Relaxed surfaces of LiMgBi (F-43m)

Miller indices refer to the conventional cell with roughly a = 6.7 Å. A slab's termination, or an adsorbate's site, needn't be the most stable one. Unless it was free, the lattice is the bulk crystal's, which may come from another functional.

A (111) slab (4 Bi, 4 Li and 4 Mg atoms), relaxed in r2SCAN+rVV10 with the first 6 atoms held:
12
Lattice="4.7742 0 0 -2.3871 4.1346 0 0 0 28.1035" pbc="T T F"
Mg 2.387 1.378 11.128
Bi 0 0 12.103
Li 0 2.756 13.077
Mg 0 0 15.026
Bi 0 2.756 16.001
Li 2.387 1.378 16.975
Mg 0 2.756 7.505
Bi 2.387 1.378 8.053
Li 0 0 9.294
Mg 0 2.756 18.983
Bi 2.387 1.378 19.925
Li 0 0 20.715

A (110) slab (7 Bi, 7 Li and 7 Mg atoms), relaxed in r2SCAN+rVV10:
21
Lattice="4.7742 0 0 0 6.7518 0 0 0 28.7827" pbc="T T F"
Bi 2.387 1.644 7.053
Li 0 0.024 7.236
Mg 0 3.02 7.699
Mg 2.387 0.12 9.534
Li 2.387 3.421 9.623
Bi 0 5.131 9.617
Li 0 0.043 12.019
Bi 2.387 1.713 12.006
Mg 0 3.404 12.004
Mg 2.387 0.033 14.391
Li 2.387 3.402 14.391
Bi 0 5.092 14.391
Li 0 0.043 16.763
Bi 2.387 1.713 16.777
Mg 0 3.404 16.778
Mg 2.387 0.12 19.248
Li 2.387 3.421 19.16
Bi 0 5.131 19.165
Mg 0 3.02 21.084
Li 0 0.024 21.546
Bi 2.387 1.644 21.73

A (331) slab (10 Bi, 10 Li and 10 Mg atoms), relaxed in r2SCAN+rVV10 with the first 12 atoms held:
30
Lattice="4.7742 0 0 2.3871 10.4052 0 0 0 29.1751" pbc="T T F"
Mg 4.774 4.381 11.877
Bi 2.387 2.738 12.264
Li 4.774 1.095 12.651
Mg 2.387 8.215 13.426
Bi 4.774 6.572 13.813
Li 2.387 4.929 14.2
Mg 2.387 1.643 14.975
Bi 0 0 15.362
Li 4.774 8.762 15.749
Mg 4.774 5.476 16.524
Bi 2.387 3.833 16.911
Li 4.774 2.191 17.298
Bi 2.387 1.527 7.419
Mg 4.774 3.05 7.602
Li 4.774 0.038 7.994
Bi 4.774 5.474 9.085
Mg 2.387 6.934 9.232
Li 2.387 3.704 9.55
Mg 2.387 0.638 10.211
Bi 2.387 9.353 10.662
Li 4.774 7.749 11.201
Mg 2.387 9.353 18.127
Bi 4.774 7.686 18.454
Li 2.387 5.993 18.881
Mg 2.387 2.764 19.666
Bi 4.774 1.072 20.041
Li 4.774 10.014 20.253
Mg 4.774 6.058 20.832
Bi 2.387 4.854 21.724
Li 4.774 3.175 21.918

A (210) slab (20 Bi, 20 Li and 20 Mg atoms), relaxed in r2SCAN+rVV10:
60
Lattice="6.7518 0 0 0 15.0974 0 0 0 29.5574" pbc="T T F"
Li 6.162 11.234 7.41
Bi 5.063 2.168 7.628
Bi 1.735 9.792 7.764
Li 3.264 7.564 8.648
Li 6.67 0.008 8.718
Mg 3.742 0.143 9.049
Mg 0.32 7.806 9.081
Bi 5.056 12.795 9.466
Bi 1.573 5.283 9.574
Mg 3.439 3.188 9.681
Mg 6.588 2.968 9.867
Mg 3.228 10.602 10.051
Li 0.078 10.651 10.164
Bi 1.651 0.819 11.003
Bi 4.974 8.361 10.95
Mg 3.329 6.138 11.718
Li 6.609 6.102 11.747
Li 3.366 13.492 11.724
Mg 6.681 13.546 11.731
Li 1.566 3.74 12.27
Bi 5.002 3.733 12.43
Bi 1.641 11.312 12.5
Li 3.327 9.076 13.231
Mg 6.676 9.065 13.221
Mg 3.403 1.408 13.275
Li 6.652 1.42 13.272
Bi 1.624 6.786 14.035
Bi 5.029 14.265 14.118
Li 3.382 4.582 14.796
Mg 6.611 4.58 14.804
Li 0.006 12.025 14.762
Mg 3.235 12.027 14.753
Bi 1.653 2.342 15.439
Bi 5 9.821 15.523
Mg 0.028 0.102 16.283
Li 3.276 0.089 16.285
Mg 3.301 7.542 16.336
Li 6.702 7.532 16.327
Bi 5.017 5.295 17.057
Bi 1.626 12.875 17.127
Li 4.942 12.867 17.288
Mg 3.305 3.061 17.827
Li 6.742 3.115 17.833
Li 3.233 10.506 17.81
Mg 6.705 10.469 17.839
Bi 5.027 0.69 18.554
Bi 1.598 8.246 18.607
Li 3.454 5.956 19.394
Mg 6.604 6.005 19.507
Mg 3.212 13.639 19.69
Mg 0.063 13.419 19.877
Bi 4.949 11.324 19.983
Bi 1.68 3.812 20.091
Mg 0.366 1.367 20.508
Mg 3.695 8.801 20.477
Li 3.294 1.501 20.84
Li 6.64 9.043 20.909
Bi 5.111 6.815 21.794
Bi 1.687 14.439 21.93
Li 2.787 5.373 22.147
